Relaxed structures from a DFT study of these cases:
- the reaction HfCl4 → HfCl3* + Cl* at a full inhibitor layer of butanethiol (bound by BuSH + OH* → C4H9S* + H2O; 3.3 per nm²), less one molecule per cell, on amorphous HfO2 with 6.7 OH per nm²
- the reaction [C4H9S]* + HfCl4 → Cl* + [C4H9S]HfCl3 at a full inhibitor layer of butanethiol (bound by BuSH + OH* → C4H9S* + H2O; 3.3 per nm²), less one molecule per cell, on amorphous HfO2 with 6.7 OH per nm²
- HfCl4 adsorbed on a full inhibitor layer of butanethiol (bound by BuSH + OH* → C4H9S* + H2O; 3.3 per nm²), less one molecule per cell, on amorphous HfO2 with 6.7 OH per nm²
- the reaction O-H* + HfCl4 → O-HfCl3* + HCl at a full inhibitor layer of butanethiol (bound by BuSH + OH* → C4H9S* + H2O; 3.3 per nm²), less one molecule per cell, on amorphous HfO2 with 6.7 OH per nm²
- the reaction [C4H9S]* + HfCl4 → Cl* + [C4H9S]HfCl3 at a full inhibitor layer of butanethiol (bound by BuSH + OH* → C4H9S* + H2O; 3.3 per nm²) on amorphous HfO2 with 6.7 OH per nm²
- the reaction HfCl4 → HfCl3* + Cl* at a full inhibitor layer of butanethiol (bound by BuSH + OH* → C4H9S* + H2O; 3.3 per nm²) on amorphous HfO2 with 6.7 OH per nm²
- HfCl4 adsorbed on a full inhibitor layer of butanethiol (bound by BuSH + OH* → C4H9S* + H2O; 3.3 per nm²) on amorphous HfO2 with 6.7 OH per nm²
- the reaction O-H* + HfCl4 → O-HfCl3* + HCl at a full inhibitor layer of butanethiol (bound by BuSH + OH* → C4H9S* + H2O; 3.3 per nm²) on amorphous HfO2 with 6.7 OH per nm²

They can include metastable forms and reference structures, such as a clean host or a free molecule. Learned potentials proposed many of the starting structures, and made any amorphous part.

A slab (C16Cl3H45Hf29O59S4), relaxed in r2SCAN+rVV10 with the first 49 atoms held:
156
Lattice="11.0452 0 0 -0.3012 10.8186 0 0 0 30" pbc="T T F"
H 3.936 6.808 6
O 4.147 7.473 6.655
H 0.503 1.544 7.021
H 2.618 3.776 7.005
O 1.034 0.885 7.479
O 1.971 3.436 7.627
H 6.892 8.544 7.691
O 1.544 9.102 7.87
O 9.528 8.735 8.066
Hf 3.057 7.979 8.209
H 4.377 10.627 8.22
O 2.018 6.307 8.3
O 4.565 9.685 8.312
O 6.901 8.257 8.61
Hf -0.088 9.996 8.559
O 10.165 4.413 8.75
Hf 2.333 1.742 8.914
O 4.261 1.958 8.916
Hf 1.026 4.792 8.981
H 6.879 6.044 8.958
O 9.872 0.572 9.287
O 6.962 5.309 9.578
O 7.571 2.533 9.751
Hf 8.725 8.243 9.782
O 1.72 0.124 9.932
Hf 5.617 9.168 10.042
O 1.548 3.061 10.13
Hf 8.717 4.309 10.109
O 3.958 7.954 10.117
Hf 5.618 2.347 10.356
O 9.403 6.454 10.389
O 10.53 9.066 10.431
O 5.564 0.263 10.567
Hf 8.797 1.012 10.78
O 7.66 9.826 10.836
O 0.983 5.385 10.872
O 5.046 4.194 10.951
O 6.887 7.56 10.973
O 9.74 2.813 11.216
Hf 6.206 5.764 11.69
O 1.466 8.172 11.661
Hf 0.733 10.249 11.7
Hf -0.152 6.857 11.828
Hf 0.517 3.438 11.92
O 7.726 4.499 11.956
O 4.279 2.079 12.061
O 6.846 1.814 12.203
Hf 3.387 7.977 12.179
O 5.192 9.052 12.168
O 9.971 0.185 12.259
O 1.008 1.496 12.356
O 4.191 6.156 12.357
O 10.273 5.044 12.612
O 2.806 10.186 12.599
Hf 5.129 0.314 12.689
Hf 7.377 8.707 12.739
Hf 4.045 3.976 12.813
O 9.41 8.122 12.81
O 2.049 4.1 13.142
O 6.814 6.866 13.397
O 6.671 10.441 13.521
Hf 7.406 3.167 13.579
O 5.799 4.374 13.622
O 0.44 9.912 13.723
O 0.417 6.833 13.922
Hf 10.776 1.07 13.989
O -0.039 3.148 14.206
O 8.848 1.778 14.297
O 3.047 8.079 14.288
O 3.805 2.761 14.538
Hf 10.265 5.124 14.595
O 4.429 0.124 14.665
O 8.269 4.716 14.844
Hf 10.138 8.605 14.75
Hf 2.228 10.085 14.775
O 7.879 8.697 14.924
O 6.466 1.866 14.975
H 4.806 7.197 15.007
O 1.565 1.22 15.073
Hf 1.921 3.339 15.061
Hf 7.886 0.216 15.153
O 3.311 5.262 15.161
Hf 7.48 6.628 15.278
Hf 1.887 6.813 15.415
O 9.587 10.518 15.351
O 9.5 6.822 15.571
O 5.358 6.86 15.736
O 0.824 4.991 15.828
O 0.955 8.61 15.815
Hf 4.686 1.708 15.967
H 6.496 3.599 16.556
O 5.555 3.533 16.753
Hf 4.449 5.281 16.809
O 3.085 3.198 16.91
S 2.976 10.707 17.305
S 6.749 0.471 17.399
H 1.268 1.209 17.406
O 2.779 6.567 17.363
H 2.624 3.051 17.749
S 6.905 6.094 17.712
H 0.312 9.645 17.728
H 5.492 9.119 17.818
C 1.772 0.563 18.128
H 8.929 4.864 18.102
H 7.247 9.132 18.061
H 7.504 3.815 18.222
C 6.32 9.675 18.263
H 10.133 0.735 18.514
C 7.915 4.788 18.502
Cl 10.766 6.949 18.531
C 0.532 10.28 18.585
H 2.112 1.169 18.97
Hf 1.887 6.129 19.061
H 9.561 9.971 19.217
C 10.272 10.805 19.185
H 1.041 9.646 19.317
Cl 1 3.92 19.389
S 4.202 4.999 19.425
H 5.198 2.831 19.467
H 3.432 2.725 19.636
C 6.121 9.853 19.757
H 5.149 10.328 19.933
C 4.323 3.256 19.969
C 7.927 4.914 20.018
H 5.454 7.83 20.079
H 6.888 10.535 20.146
H 9.429 3.386 20.201
H 8.54 5.775 20.303
H 7.173 8.063 20.303
H 7.79 2.81 20.438
H 6.912 5.113 20.379
C 6.196 8.52 20.494
H 3.402 0.6 20.616
C 10.725 0.562 20.588
H 0.337 1.434 20.601
C 8.47 3.642 20.662
Cl 2.347 7.622 20.81
H 9.761 0.877 20.993
H -0.199 10.632 21.264
C 4.458 3.183 21.482
H 5.57 1.337 21.567
C 3.474 0.831 21.682
H 5.304 3.802 21.793
H 3.562 3.621 21.936
H 2.529 1.286 21.99
C 4.649 1.753 21.989
C 5.973 8.671 21.991
C 8.649 3.78 22.167
H 4.978 9.071 22.198
H 3.268 10.697 22.204
H 9.368 4.568 22.4
H 6.707 9.351 22.433
H 6.056 7.71 22.502
H 9.013 2.853 22.613
H 7.705 4.038 22.656
H 4.803 1.798 23.071

A slab (C16H46Hf28O59S4), relaxed in r2SCAN+rVV10 with the first 49 atoms held:
153
Lattice="11.0452 0 0 -0.3012 10.8186 0 0 0 30" pbc="T T F"
H 3.936 6.808 6
O 4.147 7.473 6.655
H 0.503 1.544 7.021
H 2.618 3.776 7.005
O 1.034 0.885 7.479
O 1.971 3.436 7.627
H 6.892 8.544 7.691
O 1.544 9.102 7.87
O 9.528 8.735 8.066
Hf 3.057 7.979 8.209
H 4.377 10.627 8.22
O 2.018 6.307 8.3
O 4.565 9.685 8.312
O 6.901 8.257 8.61
Hf -0.088 9.996 8.559
O 10.165 4.413 8.75
Hf 2.333 1.742 8.914
O 4.261 1.958 8.916
Hf 1.026 4.792 8.981
H 6.879 6.044 8.958
O 9.872 0.572 9.287
O 6.962 5.309 9.578
O 7.571 2.533 9.751
Hf 8.725 8.243 9.782
O 1.72 0.124 9.932
Hf 5.617 9.168 10.042
O 1.548 3.061 10.13
Hf 8.717 4.309 10.109
O 3.958 7.954 10.117
Hf 5.618 2.347 10.356
O 9.403 6.454 10.389
O 10.53 9.066 10.431
O 5.564 0.263 10.567
Hf 8.797 1.012 10.78
O 7.66 9.826 10.836
O 0.983 5.385 10.872
O 5.046 4.194 10.951
O 6.887 7.56 10.973
O 9.74 2.813 11.216
Hf 6.206 5.764 11.69
O 1.466 8.172 11.661
Hf 0.733 10.249 11.7
Hf -0.152 6.857 11.828
Hf 0.517 3.438 11.92
O 7.726 4.499 11.956
O 4.279 2.079 12.061
O 6.846 1.814 12.203
Hf 3.387 7.977 12.179
O 5.192 9.052 12.168
O 9.965 0.188 12.261
O 1.003 1.498 12.354
O 4.177 6.15 12.355
O 10.28 5.031 12.607
O 2.804 10.185 12.594
Hf 5.129 0.316 12.684
Hf 7.376 8.718 12.737
Hf 4.023 3.963 12.801
O 9.396 8.115 12.798
O 2.04 4.131 13.187
O 6.821 6.872 13.396
O 6.655 10.448 13.55
Hf 7.38 3.187 13.593
O 5.774 4.394 13.612
O 0.423 9.892 13.71
O 0.4 6.843 13.907
Hf 10.776 1.072 13.989
O 8.837 1.798 14.287
O -0.028 3.14 14.257
O 3.034 8.058 14.265
O 3.791 2.771 14.534
Hf 10.281 5.123 14.589
O 4.418 0.154 14.656
Hf 10.133 8.606 14.74
Hf 2.219 10.081 14.743
O 8.278 4.742 14.813
O 7.899 8.703 14.916
O 1.578 1.164 15.041
O 6.454 1.931 15.032
Hf 1.93 3.312 15.143
Hf 7.879 0.264 15.16
H 4.889 7.531 15.169
Hf 7.508 6.662 15.266
O 9.572 10.535 15.342
O 3.295 5.209 15.432
Hf 1.885 6.82 15.419
O 9.521 6.827 15.598
O 5.478 7.1 15.815
O 0.914 8.594 15.829
O 0.817 5.018 15.855
Hf 4.635 1.716 15.994
H 6.31 3.598 16.742
O 5.348 3.616 16.805
O 2.863 2.675 16.946
Hf 4.537 5.556 16.913
H 8.199 3.944 17.138
H 0.265 10.635 17.097
O 3.038 7.097 17.164
S 3.177 10.362 17.176
S 6.808 0.551 17.45
H 3.213 8.019 17.428
H 5.702 9.122 17.648
H 2.943 3.295 17.701
S 7.068 5.989 17.742
H 9.715 8.876 17.931
H 0.911 1.256 18.03
C 0.837 0.168 18.09
H 10.235 2.872 18.149
C 7.994 4.447 18.09
H 9.954 5.334 18.241
C 6.323 9.75 18.289
H 7.315 9.3 18.357
C 1.891 10.422 18.487
H 7.339 3.803 18.682
C 9.298 4.683 18.829
H 1.792 9.384 18.815
H 9.888 0.358 18.858
C 10.094 9.093 18.935
H 4.936 2.963 19.078
C 9.984 3.348 19.107
H -0.104 8.425 19.105
C 10.474 10.566 19.061
S 3.575 4.968 19.152
H 2.624 0.167 19.319
H 0.924 4.142 19.481
H 4.634 8.023 19.514
H 9.271 2.675 19.597
H 9.314 8.818 19.649
H 4.799 10.523 19.58
C 5.689 9.89 19.661
H 9.095 5.206 19.77
C 4.502 3.563 19.881
C 0.189 3.492 19.958
H 0.663 2.523 20.132
H -0.275 10.788 20.093
C 5.296 8.53 20.227
H 6.182 7.892 20.308
H 6.379 10.405 20.34
H 6.848 2.306 20.409
H 3.766 2.942 20.399
H 6.229 4.748 20.362
C 5.595 3.997 20.846
H -0.052 3.922 20.934
C 6.446 2.812 21.295
H 3.695 9.247 21.497
C 4.595 8.631 21.573
H 8.235 3.954 21.73
H 5.147 4.493 21.714
H 5.808 2.073 21.795
H 4.294 7.646 21.934
C 7.587 3.221 22.216
H 5.244 9.085 22.326
H 8.205 2.365 22.495
H 7.208 3.675 23.135

A slab (C16H46Hf28O59S4), relaxed in r2SCAN+rVV10 with the first 49 atoms held:
153
Lattice="11.0452 0 0 -0.3012 10.8186 0 0 0 30" pbc="T T F"
H 3.936 6.808 6
O 4.147 7.473 6.655
H 0.503 1.544 7.021
H 2.618 3.776 7.005
O 1.034 0.885 7.479
O 1.971 3.436 7.627
H 6.892 8.544 7.691
O 1.544 9.102 7.87
O 9.528 8.735 8.066
Hf 3.057 7.979 8.209
H 4.377 10.627 8.22
O 2.018 6.307 8.3
O 4.565 9.685 8.312
O 6.901 8.257 8.61
Hf -0.088 9.996 8.559
O 10.165 4.413 8.75
Hf 2.333 1.742 8.914
O 4.261 1.958 8.916
Hf 1.026 4.792 8.981
H 6.879 6.044 8.958
O 9.872 0.572 9.287
O 6.962 5.309 9.578
O 7.571 2.533 9.751
Hf 8.725 8.243 9.782
O 1.72 0.124 9.932
Hf 5.617 9.168 10.042
O 1.548 3.061 10.13
Hf 8.717 4.309 10.109
O 3.958 7.954 10.117
Hf 5.618 2.347 10.356
O 9.403 6.454 10.389
O 10.53 9.066 10.431
O 5.564 0.263 10.567
Hf 8.797 1.012 10.78
O 7.66 9.826 10.836
O 0.983 5.385 10.872
O 5.046 4.194 10.951
O 6.887 7.56 10.973
O 9.74 2.813 11.216
Hf 6.206 5.764 11.69
O 1.466 8.172 11.661
Hf 0.733 10.249 11.7
Hf -0.152 6.857 11.828
Hf 0.517 3.438 11.92
O 7.726 4.499 11.956
O 4.279 2.079 12.061
O 6.846 1.814 12.203
Hf 3.387 7.977 12.179
O 5.192 9.052 12.168
O 9.965 0.187 12.261
O 1.005 1.498 12.357
O 4.177 6.15 12.357
O 10.279 5.032 12.606
O 2.799 10.187 12.596
Hf 5.124 0.314 12.685
Hf 7.375 8.716 12.736
Hf 4.026 3.962 12.8
O 9.396 8.114 12.799
O 2.043 4.134 13.182
O 6.813 6.875 13.396
O 6.654 10.448 13.545
Hf 7.381 3.186 13.595
O 5.776 4.394 13.612
O 0.421 9.894 13.71
O 0.4 6.844 13.906
Hf 10.772 1.07 13.99
O -0.029 3.139 14.247
O 8.837 1.794 14.287
O 3.042 8.061 14.266
O 3.796 2.769 14.531
Hf 10.282 5.125 14.588
O 4.416 0.147 14.655
Hf 10.132 8.606 14.741
O 8.28 4.743 14.812
Hf 2.209 10.088 14.754
O 7.898 8.703 14.913
O 6.46 1.929 15.036
O 1.564 1.16 15.058
Hf 1.929 3.31 15.13
Hf 7.878 0.255 15.157
H 4.882 7.492 15.175
Hf 7.506 6.659 15.265
O 9.573 10.532 15.349
O 3.307 5.206 15.438
Hf 1.892 6.823 15.415
O 9.522 6.828 15.604
O 0.826 5.017 15.841
O 5.475 7.066 15.821
O 0.921 8.592 15.819
Hf 4.642 1.71 15.994
H 6.323 3.594 16.833
O 2.866 2.686 16.926
O 5.359 3.598 16.858
Hf 4.529 5.53 16.93
O 3.04 7.096 17.16
S 3.149 10.429 17.214
H 8.188 3.888 17.308
S 6.781 0.506 17.435
H 3.147 7.998 17.509
H 5.55 9.126 17.637
H 0.081 10.352 17.622
H 2.933 3.341 17.655
S 7.086 6.014 17.743
H 9.25 5.091 18.017
C 8.255 4.645 18.099
C 6.245 9.699 18.25
H 7.207 9.183 18.254
H 2.052 1.148 18.361
C 2.252 0.087 18.509
H 0.846 9.046 18.505
C 0.654 10.123 18.526
H 8.928 10.373 18.866
H 9.136 2.21 19.046
S 3.425 4.948 19.111
H 4.89 3.007 19.211
H 7.078 3.532 19.51
C 8.056 4.023 19.469
H 2.482 10.783 19.458
H 9.483 8.842 19.554
H 4.813 10.494 19.628
H 10.13 3.503 19.704
H 4.643 7.99 19.654
C 5.707 9.862 19.658
C 9.472 9.925 19.702
C 9.154 3.013 19.792
C -0.161 10.485 19.763
H 0.097 0.757 19.855
H 3.303 2.696 19.911
C 4.119 3.423 19.864
H 8.045 4.814 20.226
H 6.26 7.884 20.306
C 5.366 8.517 20.288
H 6.443 10.393 20.273
H 8.91 10.135 20.613
H 0.355 10.12 20.658
H 5.834 1.849 21.231
C 8.996 2.426 21.187
H 5.511 4.357 21.207
H 8.059 1.872 21.275
C 4.671 3.655 21.259
H 9.811 1.743 21.432
C 4.796 8.659 21.692
H 3.885 9.262 21.684
C 5.12 2.345 21.898
H 8.985 3.216 21.943
H 3.906 4.132 21.881
H 4.261 1.669 21.974
H 4.548 7.686 22.119
H 5.511 9.149 22.359
H 6.614 3.203 23.212
C 5.745 2.544 23.272
H 6.072 1.597 23.706
H 5.032 2.999 23.963

A slab (C16Cl4H46Hf29O59S4), relaxed in r2SCAN+rVV10 with the first 49 atoms held:
158
Lattice="11.0452 0 0 -0.3012 10.8186 0 0 0 30" pbc="T T F"
H 3.936 6.808 6
O 4.147 7.473 6.655
H 0.503 1.544 7.021
H 2.618 3.776 7.005
O 1.034 0.885 7.479
O 1.971 3.436 7.627
H 6.892 8.544 7.691
O 1.544 9.102 7.87
O 9.528 8.735 8.066
Hf 3.057 7.979 8.209
H 4.377 10.627 8.22
O 2.018 6.307 8.3
O 4.565 9.685 8.312
O 6.901 8.257 8.61
Hf -0.088 9.996 8.559
O 10.165 4.413 8.75
Hf 2.333 1.742 8.914
O 4.261 1.958 8.916
Hf 1.026 4.792 8.981
H 6.879 6.044 8.958
O 9.872 0.572 9.287
O 6.962 5.309 9.578
O 7.571 2.533 9.751
Hf 8.725 8.243 9.782
O 1.72 0.124 9.932
Hf 5.617 9.168 10.042
O 1.548 3.061 10.13
Hf 8.717 4.309 10.109
O 3.958 7.954 10.117
Hf 5.618 2.347 10.356
O 9.403 6.454 10.389
O 10.53 9.066 10.431
O 5.564 0.263 10.567
Hf 8.797 1.012 10.78
O 7.66 9.826 10.836
O 0.983 5.385 10.872
O 5.046 4.194 10.951
O 6.887 7.56 10.973
O 9.74 2.813 11.216
Hf 6.206 5.764 11.69
O 1.466 8.172 11.661
Hf 0.733 10.249 11.7
Hf -0.152 6.857 11.828
Hf 0.517 3.438 11.92
O 7.726 4.499 11.956
O 4.279 2.079 12.061
O 6.846 1.814 12.203
Hf 3.387 7.977 12.179
O 5.192 9.052 12.168
O 9.966 0.192 12.266
O 1.003 1.491 12.342
O 4.183 6.15 12.368
O 10.268 5.053 12.614
O 2.807 10.189 12.6
Hf 5.142 0.314 12.681
Hf 7.373 8.705 12.737
Hf 4.016 3.953 12.819
O 9.392 8.125 12.796
O 2.039 4.105 13.204
O 6.815 6.86 13.407
O 6.674 10.44 13.522
Hf 7.403 3.177 13.569
O 5.782 4.367 13.625
O 0.432 9.896 13.71
O 0.404 6.884 13.891
Hf 10.788 1.081 13.993
O -0.031 3.15 14.181
O 8.848 1.787 14.276
O 3.07 8.075 14.269
O 3.794 2.791 14.583
Hf 10.263 5.104 14.593
O 4.436 0.125 14.661
Hf 10.125 8.607 14.73
Hf 2.219 10.111 14.751
O 6.465 1.859 14.947
O 8.255 4.715 14.855
O 7.88 8.695 14.927
O 1.627 1.166 15.022
H 4.816 7.163 15.039
Hf 7.906 0.232 15.14
Hf 1.881 3.312 15.205
Hf 7.489 6.63 15.283
O 9.59 10.519 15.33
O 3.3 5.294 15.357
Hf 1.859 6.862 15.356
O 9.503 6.82 15.563
O 0.857 5.123 15.744
O 5.38 6.85 15.771
O 0.945 8.616 15.818
Hf 4.718 1.685 15.952
H 6.61 3.58 16.494
O 5.672 3.535 16.717
Hf 4.554 5.218 16.831
O 3.248 3.094 16.962
Cl 0.289 2.837 17.284
S 3.128 10.496 17.279
H 0.141 10.756 17.291
S 6.833 0.523 17.415
O 2.861 6.934 17.484
H 3.134 7.875 17.559
H 2.674 2.897 17.715
S 6.946 6.098 17.768
H 5.733 9.098 17.784
H 8.928 4.758 18.061
H 7.447 9.272 18.199
H 7.46 3.8 18.275
H 0.517 9.343 18.256
C 6.461 9.733 18.294
C 0.473 10.433 18.278
Cl 10.79 6.774 18.417
C 2.158 0.187 18.518
H 2.087 1.274 18.489
C 7.937 4.751 18.519
H 9.493 10.658 18.91
C 10.788 0.078 19.311
H 4.549 2.672 19.342
S 3.966 4.981 19.342
H 10.819 1.169 19.38
Hf 1.842 6.358 19.352
H 2.266 10.714 19.486
C 6.095 9.924 19.753
H 5.073 10.318 19.81
H 2.89 2.921 19.949
C 3.922 3.271 20.007
C 8.03 4.888 20.03
H 5.53 7.877 20.123
H 9.555 3.381 20.2
H 6.754 10.682 20.194
H 8.668 5.741 20.285
H 7.924 2.773 20.395
H 7.037 5.104 20.441
H 7.211 8.226 20.455
Cl 2.504 8.203 20.563
C 6.197 8.632 20.554
H 10.57 9.185 20.647
C 8.584 3.61 20.653
C 10.633 10.275 20.694
Cl 1.067 4.86 20.988
H 0.544 10.529 21.159
H 5.027 1.159 21.312
C 4.431 3.221 21.435
H 9.844 10.627 21.363
H 5.451 3.616 21.475
H 3.392 1.394 21.906
C 4.413 1.789 21.964
C 5.862 8.846 22.024
H 3.81 3.864 22.066
H 4.848 9.236 22.14
C 8.725 3.717 22.165
H 9.418 4.516 22.435
H 6.549 9.565 22.479
H 9.101 2.788 22.598
H 7.763 3.94 22.635
H 5.928 7.915 22.589
C 4.926 1.698 23.394
H 5.951 2.072 23.465
H 4.923 0.667 23.751
H 4.308 2.29 24.072

A slab (C16Cl4H46Hf29O59S4), relaxed in r2SCAN+rVV10 with the first 49 atoms held:
158
Lattice="11.0452 0 0 -0.3012 10.8186 0 0 0 30" pbc="T T F"
H 3.936 6.808 6
O 4.147 7.473 6.655
H 0.503 1.544 7.021
H 2.618 3.776 7.005
O 1.034 0.885 7.479
O 1.971 3.436 7.627
H 6.892 8.544 7.691
O 1.544 9.102 7.87
O 9.528 8.735 8.066
Hf 3.057 7.979 8.209
H 4.377 10.627 8.22
O 2.018 6.307 8.3
O 4.565 9.685 8.312
O 6.901 8.257 8.61
Hf -0.088 9.996 8.559
O 10.165 4.413 8.75
Hf 2.333 1.742 8.914
O 4.261 1.958 8.916
Hf 1.026 4.792 8.981
H 6.879 6.044 8.958
O 9.872 0.572 9.287
O 6.962 5.309 9.578
O 7.571 2.533 9.751
Hf 8.725 8.243 9.782
O 1.72 0.124 9.932
Hf 5.617 9.168 10.042
O 1.548 3.061 10.13
Hf 8.717 4.309 10.109
O 3.958 7.954 10.117
Hf 5.618 2.347 10.356
O 9.403 6.454 10.389
O 10.53 9.066 10.431
O 5.564 0.263 10.567
Hf 8.797 1.012 10.78
O 7.66 9.826 10.836
O 0.983 5.385 10.872
O 5.046 4.194 10.951
O 6.887 7.56 10.973
O 9.74 2.813 11.216
Hf 6.206 5.764 11.69
O 1.466 8.172 11.661
Hf 0.733 10.249 11.7
Hf -0.152 6.857 11.828
Hf 0.517 3.438 11.92
O 7.726 4.499 11.956
O 4.279 2.079 12.061
O 6.846 1.814 12.203
Hf 3.387 7.977 12.179
O 5.192 9.052 12.168
O 9.963 0.194 12.269
O 1.001 1.489 12.338
O 4.196 6.156 12.387
O 10.267 5.056 12.614
O 2.808 10.186 12.594
Hf 5.154 0.315 12.679
Hf 7.381 8.704 12.737
Hf 4.015 3.948 12.814
O 9.397 8.128 12.801
O 2.039 4.105 13.198
O 6.846 6.852 13.406
O 6.684 10.439 13.52
Hf 7.407 3.182 13.567
O 5.783 4.363 13.609
O 0.429 9.891 13.71
O 0.394 6.883 13.904
Hf 10.793 1.081 13.997
O -0.032 3.153 14.175
O 8.853 1.791 14.279
O 3.025 8.065 14.261
O 4.443 0.135 14.645
O 3.799 2.807 14.588
Hf 10.253 5.107 14.596
Hf 10.123 8.61 14.742
Hf 2.223 10.112 14.737
O 6.471 1.858 14.931
O 8.247 4.719 14.871
H 4.839 6.88 14.852
O 7.877 8.694 14.934
O 1.645 1.166 14.998
Hf 7.91 0.236 15.14
Hf 1.878 3.32 15.201
Hf 7.485 6.634 15.296
O 9.591 10.523 15.337
O 3.245 5.286 15.364
Hf 1.832 6.868 15.379
O 9.502 6.822 15.584
O 5.362 6.711 15.654
O 0.827 5.109 15.763
O 0.929 8.629 15.842
Hf 4.739 1.696 15.938
H 6.64 3.625 16.569
O 5.688 3.557 16.712
Hf 4.505 5.19 16.844
O 3.261 3.127 16.972
S 3.2 10.484 17.218
Cl 0.311 2.71 17.251
S 6.84 0.563 17.416
O 2.923 6.942 17.508
H 3.243 7.871 17.541
H 0.137 10.729 17.647
H 2.676 2.926 17.716
H 8.719 4.095 17.79
S 6.73 6.33 17.806
H 5.683 9.164 17.79
H 7.387 9.304 18.237
C 6.412 9.788 18.308
H 2.228 1.288 18.439
Cl -0.14 6.672 18.405
C 2.358 0.212 18.537
H 7.269 3.383 18.512
H 0.746 9.316 18.49
C 0.681 10.405 18.539
C 8.127 4.03 18.711
H 8.992 10.803 18.946
C 7.642 5.417 19.1
H 9.397 2.454 19.362
H 4.43 2.636 19.422
S 3.987 4.971 19.392
H 8.481 6.053 19.386
Hf 1.946 6.446 19.426
H 2.877 0.017 19.479
H 9.481 9.272 19.689
C 0.23 0.018 19.794
C 8.98 3.368 19.791
C 6.023 10.005 19.758
H 4.985 10.359 19.796
C 9.532 10.361 19.788
H 0.255 1.112 19.862
H 6.948 5.379 19.944
H 2.776 2.977 19.996
H 9.835 4.009 20.026
C 3.824 3.274 20.072
H 5.523 7.956 20.212
H 6.645 10.8 20.183
H 7.198 8.371 20.506
Cl 2.587 8.338 20.58
C 6.173 8.745 20.604
H 0.45 10.452 20.678
H 9.008 10.641 20.705
H 7.348 2.391 20.828
C 8.209 3.028 21.06
Cl 1.165 5.071 21.167
H 4.797 1.12 21.387
C 4.311 3.211 21.507
H 5.345 3.566 21.555
H 7.837 3.92 21.57
H 8.839 2.488 21.77
H 3.19 1.444 22.014
C 4.231 1.786 22.047
H 3.709 3.883 22.126
C 5.857 9.007 22.07
H 4.834 9.371 22.191
H 6.529 9.764 22.484
H 5.96 8.102 22.672
C 4.773 1.681 23.465
H 5.823 1.982 23.501
H 4.706 0.659 23.841
H 4.217 2.328 24.146

A slab (C16H46Hf28O59S4), relaxed in r2SCAN+rVV10 with the first 49 atoms held:
153
Lattice="11.0452 0 0 -0.3012 10.8186 0 0 0 30" pbc="T T F"
H 3.936 6.808 6
O 4.147 7.473 6.655
H 0.503 1.544 7.021
H 2.618 3.776 7.005
O 1.034 0.885 7.479
O 1.971 3.436 7.627
H 6.892 8.544 7.691
O 1.544 9.102 7.87
O 9.528 8.735 8.066
Hf 3.057 7.979 8.209
H 4.377 10.627 8.22
O 2.018 6.307 8.3
O 4.565 9.685 8.312
O 6.901 8.257 8.61
Hf -0.088 9.996 8.559
O 10.165 4.413 8.75
Hf 2.333 1.742 8.914
O 4.261 1.958 8.916
Hf 1.026 4.792 8.981
H 6.879 6.044 8.958
O 9.872 0.572 9.287
O 6.962 5.309 9.578
O 7.571 2.533 9.751
Hf 8.725 8.243 9.782
O 1.72 0.124 9.932
Hf 5.617 9.168 10.042
O 1.548 3.061 10.13
Hf 8.717 4.309 10.109
O 3.958 7.954 10.117
Hf 5.618 2.347 10.356
O 9.403 6.454 10.389
O 10.53 9.066 10.431
O 5.564 0.263 10.567
Hf 8.797 1.012 10.78
O 7.66 9.826 10.836
O 0.983 5.385 10.872
O 5.046 4.194 10.951
O 6.887 7.56 10.973
O 9.74 2.813 11.216
Hf 6.206 5.764 11.69
O 1.466 8.172 11.661
Hf 0.733 10.249 11.7
Hf -0.152 6.857 11.828
Hf 0.517 3.438 11.92
O 7.726 4.499 11.956
O 4.279 2.079 12.061
O 6.846 1.814 12.203
Hf 3.387 7.977 12.179
O 5.192 9.052 12.168
O 9.963 0.188 12.263
O 1.003 1.498 12.359
O 4.174 6.149 12.358
O 10.28 5.03 12.603
O 2.8 10.187 12.598
Hf 5.122 0.314 12.687
Hf 7.374 8.716 12.736
Hf 4.025 3.961 12.799
O 9.396 8.112 12.799
O 2.042 4.133 13.186
O 6.807 6.878 13.393
O 6.652 10.447 13.546
Hf 7.378 3.184 13.596
O 5.775 4.392 13.61
O 0.421 9.894 13.71
O 0.4 6.842 13.905
Hf 10.769 1.071 13.992
O 8.836 1.796 14.294
O -0.03 3.141 14.252
O 3.044 8.056 14.267
O 3.797 2.772 14.536
Hf 10.286 5.124 14.584
O 4.411 0.149 14.661
Hf 10.13 8.606 14.74
O 8.284 4.749 14.8
Hf 2.207 10.09 14.758
O 7.9 8.701 14.908
O 6.458 1.922 15.032
O 1.561 1.161 15.06
Hf 1.93 3.306 15.138
H 4.877 7.412 15.118
Hf 7.875 0.252 15.158
Hf 7.511 6.657 15.262
O 9.573 10.531 15.35
Hf 1.891 6.823 15.414
O 3.302 5.201 15.452
O 9.527 6.828 15.61
O 0.827 5.021 15.842
O 5.464 7.02 15.791
O 0.922 8.59 15.816
Hf 4.646 1.714 15.998
O 2.868 2.688 16.931
O 5.369 3.606 16.862
H 6.331 3.601 16.937
H 8.236 3.582 16.949
Hf 4.519 5.52 16.937
O 3.026 7.078 17.175
S 3.127 10.436 17.221
S 6.77 0.484 17.434
H 10.583 3.55 17.542
H 3.129 7.973 17.538
H 5.505 9.116 17.633
H 0.025 10.35 17.647
H 2.929 3.315 17.689
S 7.073 6.168 17.757
H 9.823 2.004 17.916
C 8.489 3.685 18.011
H 9.363 5.663 18.025
C 9.872 3.057 18.217
C 6.207 9.681 18.247
H 7.159 9.15 18.251
H 1.993 1.122 18.386
C 8.468 5.158 18.398
H 0.858 8.997 18.377
C 2.212 0.061 18.516
C 0.634 10.06 18.51
H 7.738 3.133 18.589
H 8.913 10.234 18.937
H 4.765 2.831 19.117
S 3.459 4.884 19.139
H 9.505 8.632 19.389
H 8.447 5.277 19.482
H 2.44 10.751 19.465
C 10.396 3.162 19.643
H 4.551 8.018 19.644
H 4.795 10.518 19.622
H 0.344 2.717 19.726
C 9.483 9.684 19.691
C 5.669 9.858 19.655
C -0.157 10.255 19.8
C 4.393 3.498 19.9
H 0.083 0.502 20.04
H 10.491 4.201 19.965
H 6.208 4.605 20.17
H 9.734 2.645 20.344
H 6.156 7.866 20.313
C 5.282 8.526 20.285
H 6.418 10.367 20.273
H 6.764 2.21 20.545
H 3.671 2.937 20.5
H 0.384 9.784 20.629
H 8.938 9.751 20.634
C 5.546 3.97 20.77
C 6.34 2.809 21.361
H 5.159 4.607 21.572
C 4.702 8.69 21.682
H 3.811 9.323 21.662
H 8.129 3.966 21.773
H 5.663 2.14 21.904
H 4.416 7.727 22.107
C 7.448 3.285 22.291
H 5.424 9.157 22.356
H 8.041 2.453 22.675
H 7.033 3.824 23.145
